Relaxed structures from a DFT study of an O vacancy in amorphous Ga-Zn oxide (Ga:Zn = 1:5)

They can include metastable forms and reference structures, such as a clean host or a free molecule. Learned potentials proposed many of the starting structures, and made any amorphous part.

A periodic cell (Ga12O77Zn60, charge +2), relaxed in r2SCAN:
149
Lattice="12.4148 0 0 0 12.4148 0 0 0 12.4148" pbc="T T T"
O 0.103 1.042 0.141
Ga 0.442 11.603 0.142
Zn 11.237 7.604 0.488
Zn 2.194 7.508 0.564
O 2.086 3.864 0.796
Zn 9 5.821 0.784
Zn 2.032 1.881 0.886
Zn 5.439 0.341 1.003
O 3.497 0.549 0.995
Zn 10.645 1.451 0.955
O 4.822 4.913 1.145
O 10.835 5.005 1.23
O 9.504 7.616 1.181
O 0.492 7.881 1.385
Zn 7.458 9.581 1.374
Zn 6.636 3.39 1.471
O 5.975 8.245 1.519
O 9.688 12.204 1.558
O 7.529 5.083 1.79
O 6.295 11.184 1.869
O 6.603 1.568 1.97
Ga 3.184 4.767 1.996
Zn 5.998 6.356 2.025
O 0.742 11.332 1.979
O 2.693 6.523 2.351
Zn 2.761 11.852 2.387
Zn 0.425 9.519 2.491
Zn 7.814 12.303 2.504
O 11.307 2.179 2.667
Ga 11.257 4.096 2.785
Zn 5.25 9.897 2.945
O 1.964 1.306 2.967
Zn 9.371 8.217 2.971
Zn 0.803 6.737 3.07
O 8.55 10.098 3.107
Zn 0.179 0.675 3.161
Zn 10.28 11.077 3.249
O 0.353 4.909 3.415
O 3.439 10.407 3.366
O 3.724 3.845 3.495
O 11.056 9.242 3.459
Zn 8.241 4.883 3.654
O 5.233 6.218 3.912
Zn 6.481 1.825 3.964
O 8.4 6.842 4.029
Ga 3.088 2.201 4.127
O 9.903 3.939 4.067
O 1.124 8.537 4.126
O 8.263 0.889 4.155
Zn 10.029 1.728 4.184
O 6.759 3.741 4.204
Zn 3.39 6.877 4.306
O 11.393 12.216 4.366
O 6.181 9.18 4.524
Ga 5.155 4.471 4.618
O 4.678 1.472 4.664
Zn 6.624 7.297 4.821
Zn 2.528 9.757 4.936
Ga 11.888 8.661 5.032
Zn 7.93 9.97 4.962
Zn 0.887 4.45 5.186
O 11.459 6.96 5.418
O 2.066 2.815 5.519
O 2.349 5.78 5.639
Zn 9.525 6.978 5.611
O 3.595 8.275 5.717
Zn 0.11 11.547 5.92
Zn 10.342 3.897 6.02
Zn 5.032 9.512 6.045
Zn 8.309 0.792 6.176
O 9.951 1.979 6.292
O 8.986 8.77 6.261
O 4.775 4.33 6.415
O 7.984 11.294 6.378
Zn 4.861 1.084 6.535
O 11.75 9.81 6.487
O 1.902 10.617 6.636
O 12.13 4.222 6.719
O 6.764 6.674 6.672
O 4.921 11.44 6.675
Zn 2.907 4.224 6.778
O 9.604 5.469 6.847
O 0.283 0.681 6.979
Zn 2.668 7.144 7.042
O 6.696 1.457 7.087
Zn 11.865 6.167 7.135
Zn 1.763 1.792 7.157
Zn 9.909 10.198 7.268
Ga 6.557 11.245 7.529
Ga 11.058 1.151 7.565
Zn 7.959 5.367 7.559
Zn 5.298 5.76 7.611
Zn 7.74 8.145 7.631
O 6.228 9.356 7.659
Zn 0.862 9.342 7.766
Zn 3.284 11.47 7.832
O 0.964 7.33 7.914
O 10.1 12.07 7.934
O 3.454 1.097 7.967
Zn 6.947 2.826 8.301
O 1.94 3.506 8.307
O 4.068 6.997 8.518
Zn 0.016 3.936 8.726
O 6.656 4.678 8.744
Zn 4.947 8.702 8.964
O 11.613 5.766 9.101
O 11.445 2.036 9.208
O 8.294 7.284 9.336
O 9.652 9.739 9.346
O 6.976 11.685 9.256
Zn 3.166 2.491 9.438
O 3.824 10.335 9.383
Zn 8.96 11.57 9.385
O 0.718 9.105 9.739
O 8.043 2.257 9.8
Ga 0.409 7.109 9.812
Zn 9.985 6.421 9.992
Zn 9.887 1.68 10.305
Zn 7.158 5.995 10.255
Zn 3.579 6.572 10.354
Zn 11.287 9.518 10.395
Zn 5.541 10.86 10.436
Zn 8.132 8.989 10.462
Zn 6.995 0.841 10.611
O 6.121 9.021 10.587
Zn 2.424 9.648 10.623
Zn 0.393 1.747 10.695
O 3.602 4.245 10.659
O 0.274 3.758 10.887
O 2.308 1.701 10.953
O 1.682 6.261 10.996
O 11.309 7.574 10.975
O 9.02 0.094 11.092
O 8.824 5.363 11.244
O 5.488 6.257 11.159
Zn 8.215 3.518 11.329
O 5.375 0.106 11.397
Ga 1.896 4.414 11.426
Zn 3.34 0.128 11.472
O 1.939 11.198 11.62
O 3.387 8.211 11.685
Ga 5.081 4.531 11.758
O 6.388 3.281 11.897
O 9.936 2.67 12.022
O 11.339 10.706 11.969
Zn 11.242 4.099 12.056
Zn 5.327 8.123 12.123
O 8.418 9.9 12.169
Ga 9.594 11.267 12.351

A periodic cell (Ga12O77Zn60, charge +2), relaxed in HSE06:
149
Lattice="12.4148 0 0 0 12.4148 0 0 0 12.4148" pbc="T T T"
O 0.108 1.039 0.145
Ga 0.445 11.604 0.143
Zn 11.241 7.617 0.474
Zn 2.195 7.498 0.56
O 2.1 3.867 0.796
Zn 9.01 5.814 0.787
Zn 2.034 1.884 0.898
Zn 5.438 0.34 1.006
O 3.497 0.552 1.005
Zn 10.644 1.446 0.957
O 4.824 4.913 1.145
O 10.832 4.98 1.231
O 9.521 7.603 1.188
O 0.495 7.886 1.376
Zn 7.453 9.589 1.376
Zn 6.619 3.402 1.468
O 5.977 8.244 1.506
O 9.684 12.199 1.548
O 7.535 5.085 1.794
O 6.303 11.191 1.877
O 6.599 1.577 1.969
Ga 3.194 4.766 1.997
Zn 6.004 6.359 2.026
O 0.742 11.326 1.973
O 2.691 6.513 2.347
Zn 2.748 11.852 2.389
Zn 0.426 9.512 2.495
Zn 7.818 12.325 2.492
O 11.299 2.179 2.666
Ga 11.249 4.09 2.788
O 1.964 1.306 2.976
Zn 0.8 6.734 3.049
Zn 9.378 8.212 2.97
Zn 5.252 9.915 2.955
O 8.557 10.086 3.112
Zn 0.173 0.683 3.155
Zn 10.28 11.07 3.249
O 0.331 4.916 3.417
O 3.442 10.416 3.373
O 3.726 3.846 3.494
O 11.063 9.24 3.462
Zn 8.242 4.879 3.655
O 5.232 6.216 3.914
Zn 6.475 1.833 3.96
O 8.407 6.837 4.038
Ga 3.089 2.204 4.126
O 9.905 3.93 4.072
O 1.12 8.533 4.127
O 8.26 0.893 4.155
Zn 10.021 1.739 4.191
O 6.751 3.746 4.203
Zn 3.393 6.873 4.317
O 11.402 12.208 4.359
O 6.184 9.179 4.526
Ga 5.154 4.474 4.619
O 4.671 1.475 4.663
Zn 6.63 7.296 4.817
Zn 2.525 9.749 4.933
Ga 11.89 8.662 5.03
Zn 7.932 9.966 4.965
Zn 0.887 4.459 5.18
O 11.456 6.973 5.43
O 2.063 2.818 5.508
O 2.349 5.78 5.646
Zn 9.528 6.976 5.622
O 3.593 8.279 5.72
Zn 0.104 11.55 5.923
Zn 10.346 3.898 6.029
Zn 5.04 9.505 6.046
Zn 8.305 0.789 6.175
O 9.955 1.978 6.3
O 8.984 8.768 6.268
O 4.772 4.341 6.41
O 7.978 11.292 6.381
Zn 4.868 1.076 6.531
O 11.75 9.808 6.482
O 1.897 10.617 6.63
O 12.135 4.23 6.718
O 6.758 6.684 6.674
O 4.924 11.437 6.675
Zn 2.906 4.214 6.763
O 9.604 5.464 6.854
O 0.277 0.68 6.986
Zn 2.671 7.145 7.046
O 6.697 1.468 7.08
Zn 1.756 1.794 7.141
Zn 11.875 6.17 7.138
Zn 9.918 10.191 7.272
Ga 6.555 11.237 7.524
Ga 11.057 1.148 7.572
Zn 7.954 5.392 7.553
Zn 5.306 5.756 7.617
Zn 7.734 8.154 7.633
O 6.221 9.358 7.665
Zn 0.855 9.347 7.764
Zn 3.282 11.47 7.821
O 0.969 7.338 7.92
O 10.099 12.071 7.933
O 3.445 1.095 7.952
Zn 6.96 2.818 8.311
O 1.939 3.502 8.3
O 4.071 6.992 8.521
Zn 0.019 3.94 8.725
O 6.668 4.674 8.74
Zn 4.944 8.701 8.973
O 11.621 5.771 9.105
O 11.445 2.029 9.212
O 6.972 11.685 9.245
O 8.29 7.281 9.336
O 9.649 9.738 9.345
Zn 3.151 2.481 9.425
O 3.819 10.337 9.377
Zn 8.956 11.564 9.375
O 0.715 9.108 9.736
O 8.038 2.246 9.81
Ga 0.41 7.114 9.811
Zn 9.987 6.427 9.988
Zn 9.882 1.675 10.304
Zn 7.165 5.985 10.257
Zn 3.577 6.554 10.352
Zn 11.29 9.525 10.393
Zn 5.531 10.866 10.416
Zn 8.126 8.99 10.467
Zn 7.009 0.814 10.618
O 6.119 9.03 10.59
Zn 2.42 9.655 10.623
Zn 0.401 1.752 10.704
O 3.597 4.268 10.667
O 2.317 1.706 10.95
O 0.279 3.758 10.895
O 1.673 6.259 10.998
O 11.31 7.582 10.965
O 9.022 0.079 11.085
O 8.835 5.354 11.241
O 5.495 6.255 11.16
Zn 8.216 3.513 11.329
O 5.377 0.1 11.402
Ga 1.895 4.417 11.431
Zn 3.338 0.135 11.489
O 1.939 11.201 11.626
O 3.38 8.206 11.676
Ga 5.079 4.539 11.759
O 6.388 3.301 11.899
O 9.934 2.656 12.019
O 11.341 10.717 11.965
Zn 11.23 4.086 12.05
Zn 5.317 8.123 12.115
O 8.431 9.892 12.176
Ga 9.596 11.262 12.346

A periodic cell (Ga12O77Zn60, charge +2), relaxed in r2SCAN:
149
Lattice="12.4148 0 0 0 12.4148 0 0 0 12.4148" pbc="T T T"
O 0.1 1.027 0.148
Ga 0.434 11.566 0.161
Zn 11.32 7.81 0.406
O 2.026 3.897 0.782
Zn 9.051 5.846 0.757
Zn 2.282 7.615 0.791
Zn 10.641 1.449 0.941
Zn 2.016 1.905 0.872
Zn 5.434 0.369 0.995
O 3.495 0.58 0.991
O 0.583 8.386 0.975
O 4.622 5.165 1.093
O 9.606 7.627 1.114
O 10.803 4.939 1.246
Zn 7.425 9.614 1.325
Zn 6.769 3.362 1.494
O 5.965 8.273 1.492
O 9.686 12.197 1.533
O 7.52 5.12 1.735
O 6.277 11.2 1.851
O 6.645 1.554 1.969
Ga 3.044 4.849 2.02
Zn 5.971 6.374 1.969
O 0.714 11.364 2.012
Zn 2.739 11.857 2.355
O 2.506 6.57 2.507
Zn 0.475 9.474 2.518
Zn 7.819 12.289 2.497
O 11.279 2.144 2.673
Ga 11.236 4.058 2.789
Zn 9.391 8.253 2.879
Zn 5.239 9.914 2.921
O 1.961 1.323 2.961
Zn 0.174 0.653 3.118
O 8.542 10.114 3.058
Zn 10.293 11.099 3.2
O 3.424 10.411 3.348
O 3.703 3.857 3.444
O 11.046 9.28 3.444
O 0.365 4.731 3.493
Zn 8.236 4.906 3.601
O 5.258 6.245 3.869
O 8.43 6.867 3.95
Zn 6.52 1.818 3.98
Zn 0.864 6.547 4.03
Ga 3.133 2.188 4.081
O 6.737 3.757 4.123
O 9.867 3.948 4.058
O 8.267 0.854 4.171
Zn 10.056 1.651 4.205
O 1.097 8.616 4.224
Zn 3.478 6.965 4.271
O 11.369 12.242 4.374
O 6.183 9.191 4.495
Ga 5.136 4.491 4.55
O 4.714 1.482 4.657
Zn 6.667 7.313 4.767
Zn 7.944 9.975 4.912
Ga 11.821 8.774 5.049
Zn 2.531 9.819 4.955
Zn 0.769 4.019 5.187
O 11.562 6.978 5.303
O 2.153 2.724 5.546
O 2.199 5.852 5.519
Zn 9.577 6.985 5.501
O 3.594 8.3 5.708
Zn 0.106 11.6 5.925
Zn 10.272 3.9 6
Zn 5.05 9.513 6.026
Zn 8.325 0.761 6.203
O 9.039 8.766 6.186
O 9.933 1.994 6.286
O 4.689 4.449 6.333
O 7.98 11.256 6.373
Zn 4.864 1.08 6.533
O 11.719 9.876 6.518
O 6.803 6.689 6.611
O 1.898 10.671 6.646
O 12.079 4.155 6.729
Zn 2.829 4.302 6.708
O 4.915 11.436 6.674
O 9.665 5.544 6.794
O 0.27 0.744 6.968
Zn 2.641 7.159 7.007
O 6.705 1.481 7.054
Zn 11.859 6.126 7.081
Zn 1.814 1.751 7.225
Zn 9.864 10.244 7.247
Ga 6.549 11.224 7.524
Ga 11.046 1.194 7.574
Zn 8.027 5.451 7.559
Zn 5.329 5.798 7.562
Zn 7.775 8.169 7.564
O 6.234 9.34 7.642
O 0.913 7.356 7.834
Zn 0.868 9.379 7.756
Zn 3.302 11.465 7.875
O 10.032 12.137 7.9
O 3.499 1.096 8.009
Zn 6.962 2.843 8.273
O 1.945 3.527 8.271
O 4.055 7.001 8.468
O 6.691 4.702 8.671
Zn 0.019 3.932 8.751
Zn 4.942 8.695 8.95
O 11.603 5.747 9.05
O 11.42 2.039 9.226
O 6.954 11.69 9.242
O 8.297 7.271 9.268
O 9.635 9.767 9.3
O 3.811 10.309 9.407
Zn 8.942 11.594 9.377
Zn 3.181 2.546 9.457
Ga 0.392 7.116 9.745
O 0.736 9.117 9.705
O 7.994 2.282 9.817
Zn 9.986 6.408 9.966
Zn 7.153 5.997 10.221
Zn 9.85 1.7 10.308
Zn 3.562 6.593 10.328
Zn 11.297 9.541 10.337
Zn 8.133 8.986 10.415
Zn 5.527 10.852 10.44
Zn 6.971 0.838 10.601
O 6.129 9.017 10.561
Zn 0.379 1.73 10.708
O 3.599 4.213 10.675
Zn 2.406 9.602 10.694
O 1.68 6.225 10.812
O 2.291 1.686 10.922
O 0.26 3.746 10.883
O 11.283 7.599 10.877
O 8.973 0.109 11.082
O 5.482 6.261 11.097
O 8.811 5.375 11.218
Zn 8.179 3.542 11.342
O 5.363 0.103 11.394
Ga 1.878 4.448 11.402
Zn 3.322 0.13 11.469
O 3.383 8.167 11.731
O 1.946 11.187 11.651
Ga 5.038 4.581 11.805
O 11.319 10.756 11.892
O 9.902 2.673 12.025
O 6.355 3.344 11.969
Zn 11.247 4.076 12.069
Zn 5.326 8.104 12.089
O 8.416 9.896 12.133
Ga 9.58 11.275 12.318

A periodic cell (Ga12O77Zn60, charge +2), relaxed in HSE06:
149
Lattice="12.4148 0 0 0 12.4148 0 0 0 12.4148" pbc="T T T"
O 0.1 1.026 0.147
Ga 0.434 11.571 0.159
Zn 11.324 7.786 0.401
O 2.044 3.904 0.78
Zn 9.053 5.839 0.76
Zn 2.279 7.619 0.796
Zn 10.637 1.444 0.941
Zn 2.023 1.913 0.878
Zn 5.431 0.364 0.996
O 3.493 0.583 0.998
O 0.577 8.364 0.997
O 4.648 5.136 1.099
O 9.615 7.614 1.124
O 10.806 4.928 1.243
Zn 7.421 9.619 1.327
Zn 6.739 3.372 1.479
O 5.969 8.267 1.479
O 9.681 12.194 1.524
O 7.527 5.113 1.744
O 6.282 11.205 1.857
O 6.634 1.563 1.966
Ga 3.066 4.847 2.018
Zn 5.981 6.374 1.971
O 0.711 11.365 2.005
Zn 2.726 11.86 2.358
O 2.528 6.561 2.502
Zn 0.461 9.477 2.515
Zn 7.819 12.307 2.486
O 11.274 2.148 2.667
Ga 11.23 4.057 2.789
Zn 9.397 8.248 2.881
Zn 5.242 9.933 2.935
O 1.962 1.327 2.968
Zn 0.169 0.662 3.106
O 8.547 10.107 3.064
Zn 10.289 11.099 3.202
O 3.709 3.858 3.448
O 3.428 10.425 3.355
O 0.346 4.742 3.494
O 11.048 9.285 3.451
Zn 8.238 4.898 3.605
O 5.263 6.242 3.874
Zn 6.512 1.828 3.971
Zn 0.858 6.552 4.024
O 8.438 6.86 3.96
Ga 3.134 2.192 4.081
O 6.735 3.76 4.139
O 9.871 3.935 4.061
O 8.262 0.858 4.166
Zn 10.05 1.659 4.208
O 1.09 8.616 4.219
Zn 3.482 6.955 4.276
O 11.374 12.245 4.366
O 6.188 9.191 4.5
Ga 5.139 4.493 4.555
O 4.706 1.481 4.654
Zn 6.674 7.311 4.765
Zn 7.946 9.974 4.918
Ga 11.823 8.776 5.047
Zn 2.528 9.81 4.95
Zn 0.773 4.037 5.183
O 11.559 6.99 5.308
O 2.149 2.732 5.537
O 2.194 5.852 5.52
Zn 9.579 6.983 5.514
O 3.595 8.302 5.705
Zn 0.099 11.608 5.928
Zn 10.276 3.897 6.006
Zn 5.058 9.505 6.029
Zn 8.316 0.766 6.194
O 9.04 8.767 6.193
O 9.935 1.99 6.296
O 4.685 4.463 6.331
O 7.983 11.259 6.38
Zn 4.869 1.072 6.529
O 11.72 9.879 6.508
O 6.8 6.702 6.617
O 1.893 10.67 6.64
O 12.083 4.161 6.725
Zn 2.832 4.292 6.7
O 4.92 11.432 6.675
O 9.662 5.537 6.797
O 0.265 0.743 6.978
Zn 2.642 7.163 7.004
O 6.703 1.486 7.052
Zn 11.865 6.127 7.08
Zn 1.807 1.758 7.211
Zn 9.873 10.242 7.252
Ga 6.551 11.223 7.519
Ga 11.045 1.191 7.581
Zn 8.025 5.482 7.564
Zn 5.338 5.795 7.566
Zn 7.771 8.182 7.566
O 6.23 9.346 7.648
O 0.917 7.364 7.836
Zn 0.858 9.384 7.753
Zn 3.299 11.467 7.862
O 10.045 12.133 7.914
O 3.489 1.095 7.994
Zn 6.971 2.837 8.282
O 1.945 3.525 8.267
O 4.057 7 8.467
Zn 0.019 3.936 8.749
O 6.7 4.698 8.668
Zn 4.94 8.697 8.955
O 11.607 5.754 9.051
O 11.419 2.037 9.228
O 6.952 11.687 9.234
O 8.293 7.265 9.265
O 9.629 9.76 9.303
Zn 3.17 2.542 9.449
O 3.806 10.31 9.4
Zn 8.94 11.585 9.373
Ga 0.393 7.118 9.741
O 0.73 9.117 9.7
O 7.993 2.27 9.821
Zn 9.987 6.416 9.965
Zn 7.154 5.989 10.223
Zn 9.847 1.695 10.308
Zn 3.558 6.582 10.323
Zn 11.296 9.541 10.341
Zn 8.125 8.986 10.423
Zn 5.518 10.856 10.42
Zn 6.983 0.814 10.606
O 6.125 9.022 10.565
Zn 0.386 1.736 10.712
O 3.595 4.22 10.679
Zn 2.4 9.609 10.69
O 1.675 6.219 10.802
O 2.297 1.687 10.919
O 0.265 3.747 10.89
O 11.288 7.599 10.873
O 8.98 0.097 11.078
O 5.481 6.257 11.097
O 8.815 5.371 11.215
Zn 8.183 3.538 11.332
O 5.364 0.096 11.397
Ga 1.878 4.451 11.403
Zn 3.319 0.135 11.482
O 3.372 8.162 11.726
O 1.944 11.187 11.657
Ga 5.037 4.582 11.798
O 11.321 10.764 11.89
O 9.901 2.664 12.022
O 6.358 3.357 11.957
Zn 11.239 4.065 12.065
Zn 5.312 8.103 12.083
O 8.426 9.89 12.141
Ga 9.583 11.268 12.315

A periodic cell (Ga12O77Zn60, charge +2), relaxed in r2SCAN:
149
Lattice="12.4148 0 0 0 12.4148 0 0 0 12.4148" pbc="T T T"
O 9.553 2.664 0.095
Zn 11.167 8.305 0.177
Ga 0.302 11.392 0.302
Zn 9.212 5.896 0.735
Zn 7.724 3.152 0.95
Zn 10.607 1.356 1.06
O 1.647 4.805 1.074
O 4.602 5.486 1.095
O 9.479 7.767 1.111
Zn 5.383 0.583 1.28
O 10.994 4.983 1.31
O 3.519 0.72 1.446
O 0.165 7.869 1.355
Zn 7.895 9.05 1.448
O 6.184 8.087 1.582
O 9.7 12.057 1.607
O 7.79 4.999 1.71
Zn 0.297 6.061 1.746
O 6.245 11.154 1.748
O 6.956 1.577 1.801
Ga 3.112 5.153 2.136
Zn 6.2 6.126 2.05
O 0.64 11.177 2.129
Zn 2.766 11.674 2.519
Zn 7.851 12.128 2.458
Zn 0.502 9.261 2.587
O 11.463 2.079 2.694
Ga 11.241 3.936 2.828
Zn 5.4 9.758 2.89
Zn 9.65 8.019 3.047
Zn 0.233 0.521 3.148
O 2.568 6.58 3.135
O 8.501 9.976 3.114
O 3.683 3.764 3.229
O 3.553 10.125 3.294
Zn 10.26 11.002 3.266
Zn 8.327 4.773 3.627
O 0.172 4.977 3.567
O 11.026 9.229 3.586
O 2.022 0.65 3.753
Zn 6.744 1.862 3.783
Ga 3.101 2.09 3.91
O 5.39 6.03 3.908
O 8.617 6.71 4.035
O 8.323 0.735 4.123
O 9.907 3.744 4.098
Zn 10.123 1.579 4.241
Zn 3.934 7.303 4.215
O 6.88 3.713 4.295
O 4.847 1.734 4.441
Ga 5.132 4.184 4.379
Zn 1.091 6.685 4.447
O 1.061 8.7 4.415
O 11.257 12.255 4.378
O 6.102 8.881 4.59
Zn 6.83 7.06 4.822
Zn 2.618 9.826 4.948
Zn 7.833 9.807 4.921
Zn 0.604 4.097 5.2
Ga 11.801 8.851 5.226
O 2.094 2.889 5.354
O 11.548 7.073 5.561
Zn 9.58 6.969 5.741
O 3.539 8.225 5.829
Zn 12.397 11.712 5.886
Zn 8.466 0.63 6.144
Zn 10.159 3.838 6.111
O 4.622 3.982 6.195
O 1.617 5.8 6.16
O 9.894 1.962 6.314
O 8.865 8.708 6.312
Zn 5.152 9.161 6.324
O 7.833 11.156 6.298
Zn 4.792 1.853 6.363
O 1.759 10.811 6.404
O 4.866 11.062 6.545
O 11.498 10.036 6.578
Zn 2.755 4.29 6.707
O 6.86 6.512 6.674
Zn 1.566 1.723 6.785
O 12.016 3.896 6.825
O 9.683 5.475 6.944
O 6.608 1.263 6.953
Zn 11.968 5.927 7.066
O 0.078 0.717 7.163
Zn 2.577 7.234 7.185
Ga 6.371 11.806 7.203
Zn 5.519 5.268 7.294
Zn 9.635 10.329 7.307
O 3.312 1.216 7.44
Zn 3.214 11.677 7.354
Zn 7.641 8.138 7.675
Ga 10.858 1.219 7.775
Zn 0.734 9.792 7.795
Zn 8.131 5.527 7.928
O 9.611 12.289 7.902
O 3.979 6.175 8.2
O 5.789 8.632 8.159
O 1.161 7.956 8.293
Zn 6.701 2.508 8.451
O 2.024 3.689 8.477
O 6.752 4.492 8.706
Zn 12.372 3.826 8.878
O 11.712 5.768 9.003
O 6.562 11.554 9.034
Zn 3.164 2.251 9.274
Zn 5.362 7.114 9.257
O 8.264 7.227 9.342
O 9.341 9.902 9.319
O 3.663 11.154 9.278
O 11.199 2.138 9.384
Zn 2.942 5.19 9.447
Zn 5.219 9.998 9.392
O 0.28 10.717 9.385
Zn 8.499 11.75 9.43
O 5.081 2.01 9.544
Ga 0.419 7.094 9.748
Zn 4.914 0.122 9.845
Zn 10.037 6.559 9.895
O 7.941 2.4 9.966
Zn 11.153 9.891 10.071
Zn 1.896 11.352 10.116
Zn 8.035 8.928 10.429
O 2.093 1.106 10.467
Zn 7.784 4.347 10.493
O 11.385 7.911 10.63
Zn 9.634 1.829 10.653
O 1.709 6.175 10.654
Zn 0.237 1.651 10.784
O 9.243 0 11.048
O 5.375 6.409 10.993
O 6.053 9.299 11.01
Zn 6.385 1.905 11.113
O 0.169 3.674 11.104
O 3.366 4.082 11.087
O 9.375 5.251 11.231
O 5.678 0.193 11.695
Ga 1.649 4.617 11.693
Ga 4.908 4.8 11.831
O 6.418 3.728 11.867
Zn 10.854 4.062 11.945
O 1.965 11.191 12.034
Zn 2.769 0.592 12.181
Zn 5.613 7.838 12.21
O 8.284 9.999 12.186
O 11.255 10.303 12.155
Zn 6.466 10.894 12.161
O 12.073 0.682 12.363
Ga 9.646 11.245 12.35

A periodic cell (Ga12O77Zn60, charge +2), relaxed in r2SCAN:
149
Lattice="12.4148 0 0 0 12.4148 0 0 0 12.4148" pbc="T T T"
O 12.237 0.764 0.085
Zn 11.04 8.257 0.205
Ga 0.334 11.411 0.347
Zn 9.056 5.946 0.707
O 1.646 4.825 0.949
Zn 10.578 1.419 0.975
O 9.277 7.849 1.03
O 10.892 5.109 1.245
O 4.587 5.418 1.15
Zn 7.721 9.183 1.184
O 0.093 7.912 1.329
O 5.918 8.312 1.362
Zn 5.419 0.433 1.47
Zn 6.892 3.447 1.467
O 3.558 1.092 1.628
O 9.695 12.15 1.59
O 7.534 5.22 1.738
Zn 0.453 6.15 1.778
O 6.851 1.669 1.902
Ga 3.058 5.115 2.123
Zn 5.98 6.453 2.058
O 0.26 11.236 2.199
O 11.321 2.156 2.637
Zn 0.435 9.277 2.576
O 6.04 11.468 2.69
Zn 7.948 11.938 2.699
Ga 11.144 4.024 2.764
Zn 5.304 9.579 2.833
O 8.415 9.959 2.949
O 2.388 6.586 2.968
Zn 9.425 8.175 2.982
Zn 10.671 11.108 3.022
Zn 0.336 0.706 3.179
Ga 3.314 1.923 3.236
O 3.661 3.779 3.306
O 0.228 4.85 3.443
Zn 8.182 4.87 3.63
O 10.915 9.258 3.591
O 3.712 10.366 3.639
Zn 6.749 1.811 3.873
O 1.629 1.912 4.005
O 9.799 3.921 3.99
O 5.231 6.098 3.955
O 8.494 6.778 4.009
O 8.333 0.75 4.204
Zn 10.12 1.56 4.202
O 6.711 3.712 4.188
Zn 4.807 11.804 4.295
O 4.738 1.365 4.389
Zn 0.861 6.494 4.445
O 0.98 8.612 4.356
O 11.383 12.341 4.388
Ga 5.022 4.304 4.512
Zn 3.526 6.93 4.48
O 6.181 8.889 4.515
Zn 0.968 3.595 4.808
Zn 6.714 7.072 4.864
Zn 2.49 9.698 4.881
Zn 7.887 9.814 4.856
Ga 11.724 8.81 5.185
O 11.539 6.994 5.446
O 2.247 5.691 5.648
Zn 9.561 6.925 5.651
Zn 10.473 3.899 5.86
O 3.515 8.253 5.884
Zn 12.391 11.689 5.918
Zn 5.105 9.292 6.076
Zn 8.39 0.657 6.218
O 9.916 2.078 6.153
O 8.863 8.637 6.247
O 4.545 3.848 6.27
O 7.878 11.114 6.312
O 4.939 11.307 6.265
Zn 4.814 1.765 6.397
O 12.363 4.067 6.394
O 1.666 10.664 6.415
O 11.49 9.978 6.583
O 6.747 6.408 6.684
O 9.748 5.405 6.833
O 6.595 1.163 7.044
O 0.116 0.744 7.133
Zn 2.733 4.473 7.071
Zn 11.955 5.951 7.086
Zn 2.563 7.138 7.116
Zn 9.598 10.299 7.224
Zn 3.199 11.475 7.204
O 3.343 1.008 7.438
Ga 6.432 11.454 7.441
Zn 1.601 1.739 7.517
Zn 8.1 5.167 7.544
Zn 5.377 5.279 7.533
Zn 7.496 8.072 7.55
Ga 10.87 1.349 7.575
Zn 0.715 9.517 7.707
O 0.818 7.496 7.827
O 6.068 9.384 7.776
O 9.688 12.369 7.752
O 3.706 5.957 8.206
O 1.875 3.417 8.445
Zn 6.736 2.372 8.571
O 6.8 4.44 8.684
Zn 12.369 3.877 8.974
O 11.079 2.424 9.054
O 11.647 5.718 9.057
O 3.563 10.968 9.136
O 8.254 7.248 9.213
O 9.513 9.95 9.238
Zn 4.917 9.497 9.324
O 6.808 11.723 9.251
Zn 3.933 0.411 9.415
Zn 8.731 11.883 9.372
O 5 2.029 9.53
Zn 3.31 2.951 9.735
Ga 0.303 7.304 9.685
O 0.623 9.387 9.65
Zn 9.958 6.407 9.856
Zn 3.53 6.687 9.985
Zn 7.117 5.943 10.106
O 7.869 2.054 10.151
Zn 8.101 9.044 10.154
Zn 11.18 9.754 10.178
Zn 9.888 1.777 10.405
Zn 2.331 9.989 10.515
O 1.638 6.474 10.642
O 3.698 8.536 10.598
O 2.56 1.332 10.699
O 11.145 7.746 10.71
O 6.299 9.24 10.726
O 9.828 12.361 10.866
O 3.407 4.383 11.022
O 5.459 6.327 10.984
Zn 6.108 1.67 11.124
O 0.364 3.689 11.069
O 8.815 5.411 11.201
Zn 6.457 11.138 11.175
Zn 0.828 1.757 11.285
Zn 8.188 3.6 11.262
Ga 1.714 4.897 11.55
O 5.289 0.078 11.912
Ga 4.966 4.793 11.894
Zn 5.202 8.145 11.908
O 6.269 3.502 11.985
O 1.984 11.146 12.031
Zn 11.216 4.047 12.107
O 8.118 10.392 12.135
O 9.832 2.744 12.156
O 11.274 10.307 12.166
Zn 3.169 0.273 12.294
Ga 9.671 11.325 12.329
